Relaxed surfaces of PaSc3Ru3 (I4mm)

Miller indices refer to the conventional cell with roughly a = 3.2 Å, c = 23.8 Å. A slab's termination, or an adsorbate's site, needn't be the most stable one. Unless it was free, the lattice is the bulk crystal's, which may come from another functional.

A (001) slab (1 Pa, 3 Ru and 3 Sc atoms), relaxed in r2SCAN with the first 3 atoms held:
7
Lattice="3.2697 0 0 0 3.2697 0 0 0 25.2699" pbc="T T F"
Sc 0 0 10.777
Ru 1.635 1.635 12.473
Pa 0 0 14.176
Sc 0 0 7.747
Ru 1.635 1.635 9.152
Ru 1.635 1.635 16.068
Sc 0 0 17.52
